Relaxed structures: GaAs0.25Sb0.75/In0.1875Al0.0625Ga0.75As0.5Sb0.5 on GaSb(001)

Each layer is strained to the substrate's lattice, and an alloy is one quasirandom cell.

Bulk In0.1875Al0.0625Ga0.75As0.5Sb0.5, strained in its (001) plane (1 Al, 8 As, 12 Ga, 3 In and 8 Sb atoms), relaxed in r2SCAN+rVV10:
32
Lattice="8.6394 0 0 0 8.6394 0 0 0 11.6242" pbc="T T T"
In 4.225 4.323 0.628
In 0.107 4.438 0.728
Ga 4.308 8.621 0.716
Ga 0.005 8.537 0.804
As 2.169 8.61 2.105
As 6.466 8.599 2.102
Sb 6.453 4.335 2.294
As 2.201 4.36 2.294
Al 2.153 2.122 3.434
Ga 6.5 1.984 3.561
Ga 2.24 6.544 3.559
Ga 6.387 6.637 3.641
Sb 4.292 2.031 4.985
As 4.284 6.626 4.969
Sb 0.038 2.115 5.066
Sb 0.021 6.52 5.07
In 4.319 4.436 6.423
Ga 4.207 8.534 6.527
Ga 8.637 4.318 6.561
Ga 0.12 8.634 6.641
As 2.199 8.601 8.005
Sb 6.45 8.61 7.982
Sb 2.118 4.338 8.124
Sb 6.517 4.349 8.132
Ga 2.253 1.998 9.435
Ga 6.367 2.1 9.524
Ga 2.159 6.628 9.521
Ga 6.49 6.548 9.612
Sb 0.018 2.039 10.896
As 4.282 2.027 10.884
As 0.031 6.624 10.889
As 4.297 6.602 10.876

A superlattice of the two layers (2 Al, 18 As, 41 Ga, 5 In and 30 Sb atoms), relaxed in r2SCAN:
96
Lattice="8.6394 0 0 0 8.6394 0 0 0 35.112" pbc="T T T"
Ga 8.637 4.322 0.64
Ga 4.315 4.39 0.635
Ga 0.126 8.621 0.813
Ga 4.201 8.573 0.789
Sb 2.146 4.322 2.162
Sb 6.488 4.321 2.163
As 2.154 8.627 2.243
Sb 6.49 8.623 2.191
Ga 2.085 2.077 3.638
Ga 2.146 6.554 3.622
Ga 6.563 2.15 3.693
Ga 6.486 6.471 3.687
As 0.012 2.14 5.081
Sb 4.313 2.141 5.107
Sb 0.011 6.481 5.173
Sb 4.304 6.484 5.164
Ga 0.011 4.18 6.547
Ga 0 0.123 6.564
Ga 4.308 4.281 6.631
Ga 4.319 0.024 6.657
Sb 2.14 0.051 8.13
Sb 6.498 0.051 8.129
Sb 2.141 4.258 8.113
Sb 6.495 4.262 8.118
Ga 2.14 6.465 9.542
Ga 6.499 6.483 9.564
Ga 2.157 2.166 9.722
Ga 6.476 2.15 9.738
As 0.013 2.159 11.06
As 4.3 2.158 11.063
Sb 0.013 6.475 11.072
Sb 4.305 6.476 11.066
Ga 0.077 0.109 12.47
Ga 4.229 0.125 12.497
Ga 0.006 4.207 12.468
Ga 4.313 4.192 12.492
As 2.135 0.076 13.877
Sb 6.492 0.065 13.919
Sb 2.144 4.274 14.005
Sb 6.496 4.255 14.004
Ga 2.157 6.651 15.271
Ga 2.07 2.013 15.45
Ga 6.473 6.518 15.379
Ga 6.598 2.114 15.568
Sb 0.029 6.593 16.83
Sb 4.284 6.614 16.848
As 0.047 2.037 16.935
Sb 4.298 2.045 16.908
Ga 0.01 0.05 18.437
In 0.107 4.267 18.382
In 4.204 4.342 18.435
Ga 4.317 0.003 18.534
As 2.137 0.01 19.834
As 6.505 0.009 19.833
As 2.148 4.35 20.034
Sb 6.483 4.335 20.015
Al 2.148 2.133 21.191
Ga 6.502 2.008 21.315
Ga 2.187 6.558 21.272
Ga 6.436 6.654 21.345
As 4.286 6.639 22.639
Sb 4.293 2.043 22.725
Sb 0.037 2.124 22.816
Sb 0.019 6.527 22.828
In 4.321 4.464 24.137
Ga 4.21 8.529 24.24
Ga 8.638 4.321 24.307
Ga 0.122 0.004 24.383
As 2.204 8.602 25.731
Sb 6.448 8.61 25.707
Sb 2.124 4.344 25.851
Sb 6.515 4.355 25.861
Ga 2.255 2 27.162
Ga 6.366 2.1 27.247
Ga 2.161 6.63 27.247
Ga 6.495 6.553 27.337
Sb 0.018 2.034 28.632
As 4.285 2.026 28.601
As 0.033 6.628 28.621
As 4.3 6.601 28.59
In 4.235 4.322 29.96
Ga 4.309 8.616 30.048
In 0.107 4.441 30.08
Ga 0.006 8.531 30.179
As 2.204 8.597 31.459
As 6.432 8.587 31.459
Sb 6.447 4.336 31.638
As 2.215 4.356 31.624
Al 2.176 2.121 32.76
Ga 6.47 1.981 32.896
Ga 2.285 6.523 32.913
Ga 6.34 6.624 33.006
Sb 0.038 2.089 34.336
Sb 0.024 6.535 34.331
Sb 4.285 2.103 34.36
As 4.28 6.537 34.429
